Relaxed structures from a DFT study of Ru on Ni's site at the 1/2⟨110⟩ edge dislocation in Ni (Fm-3m)

They can include metastable forms and reference structures, such as a clean host or a free molecule. Learned potentials proposed many of the starting structures, and made any amorphous part.

The defect in the dipole's cell (Ni743Ru, net moment 478.4 μB), relaxed in RPBE with the first 502 atoms held:
744
Lattice="39.1815 0 0 0.065 24.6281 2.177 0 0 8.7077" pbc="T T T"
Ni 13.014 1.258 0.639
Ni 28.683 6.847 0.636
Ni 23.668 6.92 0.636
Ni 26.174 6.865 0.636
Ni 31.193 6.863 0.636
Ni 33.701 6.915 0.635
Ni 21.172 7.009 0.636
Ni 36.202 7.001 0.634
Ni 18.698 7.128 0.649
Ni 38.684 7.111 0.64
Ni 26.06 0.731 0.725
Ni 28.665 0.705 0.728
Ni 31.269 0.728 0.726
Ni 23.46 0.802 0.715
Ni 33.866 0.796 0.716
Ni 20.858 0.911 0.698
Ni 36.464 0.9 0.699
Ni 18.248 1.038 0.679
Ni 39.068 1.021 0.682
Ni 15.633 1.165 0.658
Ni 1.95 7.242 0.672
Ni 16.267 7.271 0.694
Ni 4.35 7.377 0.751
Ni 13.881 7.39 0.792
Ni 6.726 7.414 0.866
Ni 9.112 7.386 0.933
Ni 11.504 7.396 0.901
Ni 17.029 3.124 1.344
Ni 3.725 3.226 1.322
Ni 14.4 3.247 1.309
Ni 6.372 3.305 1.284
Ni 9.052 3.316 1.261
Ni 11.738 3.307 1.273
Ni 25.069 15.135 1.347
Ni 24.807 2.797 1.403
Ni 27.382 2.752 1.409
Ni 29.956 2.751 1.409
Ni 32.53 2.794 1.404
Ni 22.227 2.881 1.39
Ni 35.106 2.874 1.392
Ni 19.637 2.994 1.37
Ni 37.691 2.981 1.375
Ni 1.107 3.103 1.352
Ni 24.971 8.947 1.364
Ni 27.45 8.913 1.356
Ni 29.931 8.911 1.356
Ni 32.411 8.943 1.363
Ni 22.498 9.021 1.375
Ni 34.887 9.013 1.372
Ni 20.04 9.131 1.393
Ni 37.35 9.117 1.386
Ni 0.614 9.246 1.412
Ni 17.6 9.268 1.424
Ni 32.336 15.127 1.351
Ni 22.64 15.215 1.405
Ni 34.765 15.207 1.408
Ni 20.211 15.354 1.45
Ni 15.171 9.404 1.471
Ni 12.743 9.474 1.529
Ni 17.768 15.489 1.479
Ni 7.706 5.32 1.839
Ni 10.4 5.315 1.826
Ni 4.979 5.29 1.928
Ni 13.115 5.297 1.888
Ni 28.704 17.22 1.934
Ni 18.449 5.08 2.047
Ni 2.304 5.186 2.016
Ni 15.824 5.208 1.991
Ni 26.314 17.205 1.98
Ni 31.092 17.194 1.988
Ni 26.131 4.813 2.101
Ni 28.675 4.793 2.104
Ni 31.219 4.811 2.102
Ni 23.583 4.872 2.093
Ni 33.765 4.868 2.095
Ni 21.026 4.964 2.076
Ni 36.318 4.956 2.081
Ni 38.884 5.065 2.058
Ni 23.775 11.042 2.103
Ni 26.235 10.99 2.083
Ni 28.695 10.974 2.074
Ni 31.156 10.986 2.083
Ni 33.618 11.035 2.101
Ni 21.322 11.14 2.126
Ni 36.073 11.129 2.122
Ni 23.938 17.223 2.092
Ni 33.468 17.216 2.102
Ni 18.88 11.273 2.152
Ni 16.441 11.41 2.183
Ni 21.547 17.353 2.184
Ni 19.109 17.493 2.223
Ni 27.405 23.308 2.239
Ni 30.05 23.306 2.238
Ni 24.772 23.355 2.228
Ni 32.679 23.351 2.227
Ni 35.293 23.446 2.207
Ni 22.154 23.455 2.208
Ni 19.539 23.582 2.188
Ni 16.931 23.709 2.169
Ni 16.941 1.103 2.846
Ni 14.324 1.217 2.825
Ni 29.938 6.85 2.813
Ni 24.92 6.888 2.813
Ni 27.428 6.852 2.813
Ni 32.447 6.885 2.813
Ni 22.418 6.961 2.812
Ni 34.953 6.954 2.812
Ni 19.931 7.065 2.817
Ni 37.446 7.053 2.812
Ni 0.732 7.174 2.829
Ni 17.476 7.196 2.843
Ni 27.479 13.049 2.788
Ni 29.92 13.046 2.789
Ni 25.035 13.074 2.814
Ni 32.365 13.067 2.815
Ni 34.812 13.142 2.85
Ni 22.589 13.151 2.85
Ni 27.362 0.712 2.904
Ni 29.968 0.711 2.905
Ni 24.76 0.761 2.898
Ni 32.568 0.757 2.899
Ni 35.164 0.845 2.885
Ni 22.16 0.853 2.884
Ni 19.554 0.973 2.865
Ni 37.765 0.959 2.868
Ni 3.156 7.313 2.882
Ni 15.07 7.342 2.914
Ni 20.15 13.279 2.883
Ni 17.709 13.417 2.911
Ni 5.539 7.412 2.986
Ni 12.693 7.405 3.028
Ni 20.642 19.477 3.014
Ni 18.051 19.599 2.978
Ni 7.917 7.398 3.088
Ni 10.31 7.385 3.107
Ni 34.149 19.347 3.078
Ni 23.295 19.355 3.089
Ni 26.022 19.294 3.191
Ni 28.723 19.287 3.222
Ni 31.426 19.287 3.182
Ni 7.709 3.316 3.446
Ni 10.396 3.313 3.439
Ni 38.988 3.041 3.541
Ni 18.335 3.058 3.535
Ni 2.413 3.166 3.515
Ni 15.718 3.189 3.505
Ni 5.044 3.275 3.48
Ni 13.074 3.287 3.467
Ni 26.21 8.926 3.536
Ni 28.69 8.908 3.532
Ni 31.171 8.923 3.536
Ni 23.733 8.979 3.546
Ni 33.65 8.973 3.544
Ni 26.282 15.124 3.499
Ni 28.702 15.123 3.478
Ni 31.123 15.117 3.502
Ni 28.669 2.746 3.586
Ni 23.518 2.835 3.574
Ni 26.095 2.769 3.584
Ni 31.243 2.767 3.585
Ni 33.817 2.83 3.576
Ni 20.934 2.935 3.558
Ni 36.397 2.925 3.561
Ni 21.267 9.072 3.56
Ni 36.121 9.061 3.555
Ni 18.818 9.197 3.583
Ni 38.576 9.179 3.574
Ni 16.385 9.34 3.623
Ni 23.854 15.164 3.553
Ni 33.551 15.156 3.557
Ni 21.427 15.282 3.606
Ni 35.98 15.273 3.609
Ni 18.992 15.424 3.644
Ni 13.957 9.45 3.677
Ni 16.54 15.546 3.665
Ni 32.739 21.32 3.747
Ni 22.068 21.431 3.714
Ni 35.373 21.423 3.711
Ni 19.453 21.563 3.685
Ni 16.857 21.684 3.663
Ni 24.708 21.325 3.751
Ni 27.382 21.292 3.781
Ni 30.07 21.288 3.779
Ni 9.055 5.318 4.001
Ni 11.751 5.312 4.023
Ni 6.346 5.315 4.052
Ni 14.48 5.262 4.12
Ni 27.507 17.217 4.121
Ni 29.9 17.211 4.126
Ni 19.742 5.019 4.241
Ni 37.598 5.008 4.248
Ni 0.997 5.125 4.218
Ni 17.145 5.144 4.201
Ni 3.63 5.245 4.156
Ni 25.125 17.199 4.21
Ni 32.28 17.189 4.22
Ni 24.858 4.838 4.275
Ni 27.404 4.798 4.28
Ni 29.947 4.797 4.28
Ni 32.491 4.835 4.277
Ni 22.306 4.915 4.263
Ni 35.04 4.909 4.266
Ni 25.005 11.011 4.269
Ni 27.465 10.979 4.253
Ni 29.926 10.977 4.254
Ni 32.387 11.005 4.269
Ni 22.548 11.086 4.291
Ni 34.847 11.077 4.288
Ni 20.1 11.204 4.315
Ni 37.297 11.19 4.31
Ni 17.661 11.343 4.344
Ni 22.747 17.28 4.322
Ni 34.66 17.274 4.329
Ni 15.63 23.765 4.337
Ni 15.22 11.467 4.377
Ni 20.335 17.426 4.386
Ni 17.874 17.554 4.407
Ni 26.086 23.325 4.412
Ni 28.728 23.302 4.417
Ni 31.367 23.322 4.411
Ni 23.463 23.399 4.395
Ni 33.986 23.393 4.394
Ni 20.846 23.517 4.375
Ni 36.598 23.506 4.375
Ni 18.234 23.647 4.355
Ni 18.248 1.038 5.032
Ni 39.068 1.021 5.036
Ni 15.633 1.165 5.012
Ni 13.014 1.258 4.993
Ni 28.683 6.847 4.99
Ni 23.668 6.92 4.989
Ni 26.174 6.865 4.99
Ni 31.193 6.863 4.99
Ni 33.701 6.915 4.989
Ni 21.172 7.009 4.99
Ni 36.202 7.001 4.988
Ni 18.698 7.128 5.003
Ni 38.684 7.111 4.994
Ni 1.95 7.242 5.026
Ni 16.267 7.271 5.048
Ni 28.699 13.046 4.962
Ni 23.811 13.104 5.009
Ni 26.257 13.056 4.975
Ni 31.142 13.051 4.976
Ni 33.589 13.097 5.01
Ni 21.369 13.211 5.044
Ni 36.033 13.2 5.043
Ni 26.06 0.731 5.079
Ni 28.665 0.706 5.082
Ni 31.269 0.728 5.08
Ni 23.46 0.802 5.069
Ni 33.866 0.796 5.069
Ni 20.858 0.911 5.052
Ni 36.464 0.9 5.053
Ni 4.35 7.376 5.105
Ni 13.881 7.39 5.146
Ni 18.93 13.349 5.075
Ni 16.486 13.479 5.1
Ni 16.768 19.653 5.144
Ni 6.726 7.414 5.22
Ni 21.957 19.413 5.221
Ni 35.48 19.403 5.214
Ni 19.341 19.54 5.171
Ni 9.112 7.386 5.287
Ni 11.504 7.395 5.255
Ni 24.656 19.314 5.321
Ni 32.793 19.306 5.309
Ni 27.377 19.29 5.393
Ni 30.069 19.285 5.389
Ni 6.372 3.305 5.638
Ni 9.051 3.316 5.615
Ni 11.738 3.307 5.626
Ni 22.227 2.881 5.744
Ni 35.106 2.874 5.746
Ni 19.637 2.994 5.724
Ni 37.691 2.981 5.728
Ni 1.107 3.103 5.706
Ni 17.029 3.124 5.698
Ni 3.725 3.226 5.675
Ni 14.4 3.247 5.663
Ni 24.971 8.947 5.717
Ni 27.45 8.913 5.71
Ni 29.931 8.911 5.71
Ni 32.411 8.943 5.716
Ni 22.498 9.021 5.729
Ni 34.887 9.013 5.726
Ni 20.04 9.131 5.746
Ni 37.35 9.117 5.739
Ni 25.069 15.135 5.701
Ni 27.492 15.124 5.66
Ni 29.911 15.119 5.662
Ni 32.336 15.127 5.705
Ni 24.807 2.797 5.757
Ni 27.382 2.752 5.762
Ni 29.956 2.751 5.763
Ni 32.53 2.794 5.758
Ni 0.614 9.246 5.765
Ni 17.6 9.268 5.778
Ni 15.171 9.404 5.825
Ni 22.64 15.215 5.758
Ni 34.765 15.207 5.761
Ni 20.211 15.354 5.804
Ni 17.768 15.489 5.833
Ni 18.153 21.625 5.85
Ni 12.743 9.474 5.883
Ni 26.041 21.301 5.946
Ni 31.409 21.295 5.943
Ni 23.384 21.371 5.908
Ni 34.06 21.365 5.905
Ni 20.758 21.497 5.875
Ni 28.726 21.289 5.962
Ni 7.706 5.32 6.193
Ni 10.4 5.315 6.18
Ni 13.115 5.297 6.241
Ni 15.824 5.208 6.345
Ni 4.98 5.29 6.282
Ni 26.314 17.205 6.333
Ni 28.704 17.22 6.288
Ni 31.092 17.194 6.342
Ni 23.583 4.872 6.447
Ni 33.765 4.868 6.449
Ni 21.026 4.964 6.43
Ni 36.318 4.956 6.435
Ni 18.449 5.08 6.401
Ni 38.884 5.065 6.412
Ni 2.304 5.186 6.37
Ni 26.235 10.99 6.437
Ni 28.695 10.974 6.428
Ni 31.156 10.986 6.437
Ni 23.938 17.223 6.446
Ni 26.131 4.813 6.455
Ni 28.675 4.793 6.458
Ni 31.219 4.811 6.456
Ni 23.775 11.042 6.457
Ni 33.618 11.035 6.455
Ni 21.322 11.14 6.479
Ni 36.073 11.129 6.476
Ni 18.88 11.273 6.506
Ni 16.441 11.41 6.537
Ni 33.468 17.216 6.456
Ni 21.547 17.353 6.537
Ni 19.539 23.582 6.542
Ni 16.931 23.709 6.523
Ni 19.109 17.493 6.577
Ni 27.405 23.308 6.593
Ni 30.05 23.306 6.592
Ni 24.772 23.355 6.582
Ni 32.679 23.351 6.581
Ni 35.293 23.446 6.561
Ni 22.154 23.455 6.562
Ni 27.479 13.049 7.142
Ni 29.92 13.046 7.142
Ni 35.164 0.845 7.239
Ni 22.16 0.853 7.238
Ni 19.554 0.973 7.219
Ni 37.765 0.959 7.222
Ni 16.941 1.103 7.2
Ni 14.324 1.217 7.179
Ni 29.938 6.85 7.167
Ni 24.92 6.888 7.167
Ni 27.428 6.852 7.167
Ni 32.447 6.885 7.167
Ni 22.418 6.961 7.166
Ni 34.953 6.954 7.166
Ni 19.931 7.065 7.171
Ni 37.446 7.053 7.167
Ni 0.732 7.174 7.183
Ni 17.476 7.196 7.197
Ni 3.156 7.313 7.236
Ni 25.035 13.074 7.168
Ni 32.365 13.067 7.169
Ni 34.812 13.142 7.204
Ni 22.589 13.151 7.204
Ni 20.15 13.279 7.237
Ni 27.362 0.712 7.258
Ni 29.968 0.711 7.259
Ni 24.76 0.761 7.252
Ni 32.568 0.757 7.253
Ni 15.07 7.342 7.268
Ni 5.539 7.412 7.34
Ni 17.709 13.417 7.265
Ni 18.051 19.599 7.332
Ni 7.917 7.398 7.442
Ni 12.694 7.405 7.382
Ni 34.149 19.347 7.432
Ni 23.294 19.354 7.442
Ni 20.642 19.477 7.368
Ni 10.31 7.385 7.461
Ni 26.022 19.294 7.545
Ni 31.426 19.287 7.536
Ni 28.723 19.288 7.576
Ni 5.044 3.275 7.834
Ni 7.709 3.316 7.8
Ni 10.396 3.314 7.793
Ni 13.074 3.287 7.821
Ni 28.702 15.123 7.833
Ni 28.669 2.746 7.94
Ni 23.518 2.835 7.928
Ni 26.095 2.769 7.938
Ni 31.243 2.767 7.939
Ni 33.817 2.83 7.93
Ni 20.934 2.935 7.912
Ni 36.397 2.925 7.915
Ni 38.988 3.041 7.895
Ni 18.335 3.058 7.889
Ni 2.413 3.167 7.869
Ni 15.718 3.19 7.859
Ni 26.21 8.926 7.89
Ni 28.69 8.908 7.886
Ni 31.171 8.923 7.89
Ni 23.733 8.979 7.9
Ni 33.65 8.973 7.898
Ni 21.267 9.072 7.914
Ni 36.121 9.061 7.909
Ni 18.818 9.197 7.937
Ni 38.576 9.179 7.928
Ni 26.282 15.124 7.853
Ni 31.123 15.117 7.856
Ni 23.854 15.164 7.907
Ni 33.551 15.156 7.911
Ni 16.385 9.34 7.977
Ni 13.957 9.45 8.031
Ni 21.427 15.282 7.961
Ni 35.98 15.273 7.963
Ni 18.992 15.424 7.998
Ni 16.54 15.546 8.019
Ni 19.453 21.563 8.038
Ni 16.857 21.684 8.016
Ni 24.707 21.325 8.105
Ni 27.382 21.292 8.135
Ni 30.069 21.288 8.133
Ni 32.739 21.32 8.101
Ni 22.068 21.431 8.067
Ni 35.373 21.423 8.065
Ni 6.346 5.315 8.406
Ni 9.054 5.318 8.355
Ni 11.751 5.312 8.377
Ni 3.63 5.245 8.51
Ni 14.48 5.262 8.474
Ni 27.507 17.217 8.475
Ni 29.901 17.211 8.48
Ni 24.858 4.838 8.629
Ni 27.404 4.798 8.634
Ni 29.947 4.797 8.635
Ni 32.491 4.835 8.631
Ni 22.306 4.915 8.617
Ni 35.04 4.909 8.62
Ni 19.742 5.019 8.595
Ni 37.598 5.008 8.602
Ni 0.997 5.125 8.572
Ni 17.145 5.144 8.556
Ni 25.005 11.011 8.623
Ni 27.465 10.979 8.608
Ni 29.926 10.976 8.608
Ni 32.387 11.005 8.623
Ni 22.548 11.086 8.645
Ni 34.847 11.077 8.642
Ni 25.125 17.2 8.564
Ni 32.28 17.189 8.575
Ni 20.1 11.204 8.669
Ni 37.297 11.19 8.664
Ni 17.661 11.343 8.698
Ni 15.22 11.467 8.731
Ni 22.747 17.28 8.676
Ni 34.66 17.274 8.683
Ni 20.335 17.426 8.74
Ni 23.463 23.399 8.749
Ni 33.986 23.393 8.749
Ni 20.846 23.517 8.729
Ni 36.598 23.506 8.729
Ni 18.234 23.647 8.709
Ni 15.63 23.765 8.691
Ni 17.874 17.554 8.761
Ni 26.086 23.325 8.766
Ni 28.728 23.303 8.771
Ni 31.367 23.322 8.765
Ni 28.699 13.046 9.315
Ni 26.258 13.056 9.329
Ni 31.142 13.051 9.331
Ni 23.811 13.104 9.363
Ni 33.589 13.097 9.364
Ni 21.369 13.211 9.398
Ni 36.033 13.2 9.397
Ni 18.93 13.349 9.429
Ni 16.486 13.479 9.454
Ni 19.341 19.54 9.525
Ni 16.768 19.653 9.498
Ni 21.957 19.413 9.576
Ni 35.48 19.403 9.569
Ni 24.656 19.314 9.675
Ni 27.377 19.289 9.747
Ni 30.069 19.285 9.744
Ni 32.793 19.306 9.663
Ni 27.492 15.124 10.014
Ni 29.911 15.119 10.016
Ni 20.758 21.497 10.229
Ni 18.153 21.625 10.204
Ni 26.041 21.301 10.3
Ni 28.726 21.289 10.316
Ni 31.409 21.295 10.297
Ni 23.384 21.371 10.262
Ni 34.06 21.365 10.259
Ni 5.108 1.246 0.642
Ni 7.735 1.298 0.629
Ni 10.38 1.3 0.629
Ni 2.494 1.145 0.663
Ni 3.046 9.38 1.454
Ni 5.475 9.471 1.511
Ni 37.194 15.341 1.451
Ni 0.454 15.472 1.479
Ni 2.912 15.577 1.494
Ni 5.383 15.637 1.5
Ni 15.31 15.594 1.495
Ni 7.885 15.673 1.507
Ni 10.362 15.69 1.512
Ni 12.838 15.662 1.505
Ni 7.901 9.485 1.558
Ni 10.321 9.479 1.566
Ni 38.518 11.255 2.146
Ni 6.521 23.875 2.141
Ni 9.125 23.902 2.139
Ni 11.73 23.881 2.142
Ni 1.776 11.387 2.175
Ni 4.219 11.495 2.209
Ni 6.668 11.546 2.244
Ni 13.998 11.509 2.218
Ni 35.86 17.345 2.189
Ni 38.295 17.478 2.225
Ni 1.583 17.591 2.234
Ni 16.634 17.608 2.233
Ni 4.077 17.681 2.232
Ru 6.609 17.739 2.232
Ni 11.645 17.743 2.233
Ni 14.143 17.693 2.233
Ni 9.142 17.759 2.233
Ni 37.902 23.569 2.189
Ni 1.324 23.692 2.171
Ni 3.922 23.8 2.153
Ni 14.33 23.814 2.152
Ni 11.553 11.55 2.251
Ni 9.112 11.556 2.262
Ni 3.8 1.201 2.829
Ni 6.419 1.279 2.811
Ni 9.056 1.304 2.805
Ni 11.701 1.286 2.81
Ni 1.188 1.084 2.85
Ni 37.252 13.265 2.881
Ni 0.511 13.398 2.908
Ni 2.96 13.514 2.931
Ni 15.261 13.531 2.934
Ni 5.29 19.783 2.95
Ni 7.863 19.825 2.946
Ni 10.401 19.813 2.942
Ni 12.943 19.774 2.947
Ni 5.419 13.587 2.953
Ni 7.883 13.62 2.97
Ni 10.343 13.626 2.97
Ni 12.803 13.599 2.955
Ni 36.789 19.465 3.01
Ni 0.19 19.583 2.977
Ni 2.748 19.688 2.958
Ni 15.491 19.702 2.958
Ni 1.832 9.314 3.608
Ni 38.413 15.409 3.644
Ni 3.964 21.779 3.65
Ni 6.55 21.84 3.637
Ni 11.7 21.843 3.639
Ni 14.275 21.781 3.647
Ni 9.134 21.873 3.638
Ni 4.26 9.436 3.659
Ni 6.689 9.485 3.715
Ni 9.111 9.481 3.744
Ni 11.531 9.48 3.729
Ni 1.682 15.53 3.665
Ni 4.148 15.617 3.68
Ni 14.074 15.634 3.677
Ni 6.633 15.662 3.698
Ni 9.122 15.691 3.694
Ni 11.599 15.682 3.686
Ni 37.981 21.549 3.684
Ni 1.391 21.668 3.664
Ni 0.557 11.322 4.337
Ni 2.619 23.753 4.341
Ni 5.22 23.843 4.322
Ni 7.822 23.895 4.315
Ni 10.432 23.902 4.319
Ni 13.031 23.853 4.323
Ni 2.997 11.448 4.369
Ni 5.444 11.529 4.405
Ni 12.775 11.536 4.413
Ni 7.89 11.556 4.434
Ni 10.331 11.556 4.437
Ni 37.075 17.414 4.39
Ni 0.353 17.538 4.408
Ni 2.839 17.64 4.408
Ni 5.342 17.714 4.426
Ni 12.887 17.723 4.409
Ni 15.387 17.655 4.411
Ni 7.876 17.753 4.426
Ni 10.383 17.756 4.407
Ni 39.203 23.631 4.357
Ni 2.494 1.144 5.017
Ni 5.108 1.246 4.996
Ni 7.735 1.297 4.983
Ni 10.379 1.299 4.983
Ni 38.472 13.333 5.072
Ni 1.735 13.461 5.097
Ni 4.189 13.559 5.12
Ni 6.651 13.602 5.147
Ni 9.112 13.629 5.15
Ni 11.573 13.618 5.141
Ni 14.032 13.571 5.122
Ni 1.471 19.638 5.144
Ni 4.024 19.731 5.128
Ni 14.215 19.742 5.129
Ni 6.578 19.796 5.123
Ni 9.128 19.816 5.119
Ni 11.671 19.798 5.121
Ni 38.086 19.526 5.168
Ni 3.046 9.381 5.808
Ni 37.194 15.342 5.806
Ni 0.455 15.472 5.833
Ni 2.916 15.58 5.849
Ni 15.309 15.595 5.849
Ni 2.682 21.721 5.831
Ni 15.565 21.736 5.831
Ni 5.261 21.806 5.815
Ni 12.987 21.817 5.819
Ni 7.838 21.854 5.809
Ni 10.414 21.858 5.813
Ni 5.475 9.471 5.865
Ni 7.901 9.485 5.912
Ni 10.321 9.48 5.919
Ni 5.391 15.653 5.863
Ni 7.876 15.689 5.87
Ni 10.358 15.694 5.867
Ni 12.837 15.663 5.859
Ni 36.68 21.485 5.874
Ni 0.097 21.61 5.851
Ni 38.518 11.255 6.499
Ni 1.776 11.388 6.529
Ni 35.86 17.345 6.543
Ni 37.901 23.569 6.543
Ni 1.323 23.691 6.526
Ni 3.922 23.799 6.506
Ni 14.33 23.814 6.506
Ni 6.521 23.876 6.491
Ni 9.124 23.901 6.492
Ni 11.73 23.881 6.497
Ni 4.219 11.496 6.563
Ni 6.668 11.544 6.601
Ni 11.553 11.55 6.604
Ni 13.998 11.509 6.572
Ni 9.111 11.557 6.616
Ni 38.301 17.478 6.579
Ni 1.596 17.591 6.587
Ni 16.633 17.608 6.587
Ni 4.084 17.68 6.586
Ni 6.608 17.737 6.585
Ni 11.633 17.744 6.586
Ni 14.137 17.693 6.587
Ni 9.135 17.758 6.586
Ni 1.189 1.083 7.203
Ni 3.8 1.2 7.183
Ni 6.419 1.278 7.165
Ni 9.056 1.303 7.159
Ni 11.7 1.285 7.163
Ni 37.252 13.265 7.235
Ni 0.511 13.398 7.262
Ni 2.959 13.514 7.285
Ni 15.261 13.531 7.288
Ni 5.419 13.59 7.308
Ni 7.883 13.623 7.324
Ni 10.344 13.626 7.324
Ni 12.804 13.599 7.309
Ni 0.192 19.583 7.331
Ni 2.751 19.686 7.31
Ni 15.49 19.701 7.312
Ni 5.302 19.765 7.294
Ni 7.853 19.808 7.29
Ni 10.397 19.81 7.295
Ni 12.941 19.774 7.301
Ni 36.79 19.465 7.364
Ni 1.831 9.314 7.962
Ni 4.26 9.435 8.012
Ni 38.413 15.409 7.998
Ni 1.682 15.528 8.018
Ni 4.15 15.619 8.03
Ni 14.074 15.634 8.031
Ni 6.633 15.671 8.036
Ni 9.12 15.693 8.043
Ni 11.6 15.682 8.04
Ni 37.982 21.549 8.038
Ni 1.392 21.667 8.017
Ni 3.974 21.767 7.999
Ni 6.55 21.844 7.98
Ni 11.699 21.841 7.992
Ni 14.275 21.78 8.001
Ni 9.124 21.861 7.987
Ni 6.689 9.485 8.069
Ni 9.111 9.48 8.098
Ni 11.531 9.479 8.083
Ni 0.556 11.322 8.69
Ni 2.995 11.444 8.721
Ni 37.075 17.414 8.742
Ni 5.343 17.714 8.745
Ni 7.875 17.752 8.745
Ni 39.204 23.631 8.711
Ni 2.624 23.747 8.692
Ni 5.221 23.842 8.676
Ni 7.821 23.893 8.669
Ni 10.427 23.896 8.671
Ni 13.03 23.853 8.677
Ni 5.443 11.528 8.758
Ni 12.776 11.535 8.766
Ni 7.891 11.554 8.787
Ni 10.334 11.551 8.789
Ni 0.353 17.537 8.762
Ni 2.839 17.639 8.766
Ni 12.886 17.722 8.763
Ni 15.387 17.654 8.763
Ni 10.383 17.755 8.765
Ni 38.471 13.332 9.426
Ni 1.733 13.459 9.451
Ni 4.183 13.547 9.47
Ni 6.651 13.608 9.492
Ni 9.119 13.616 9.5
Ni 11.574 13.616 9.495
Ni 14.033 13.571 9.476
Ni 38.086 19.526 9.522
Ni 1.472 19.637 9.497
Ni 4.022 19.733 9.477
Ni 14.215 19.742 9.482
Ni 6.577 19.805 9.461
Ni 9.13 19.818 9.467
Ni 11.67 19.797 9.475
Ni 36.68 21.485 10.227
Ni 0.098 21.61 10.204
Ni 2.684 21.721 10.185
Ni 15.565 21.736 10.185
Ni 5.261 21.81 10.17
Ni 12.987 21.816 10.173
Ni 7.839 21.858 10.164
Ni 10.412 21.858 10.167
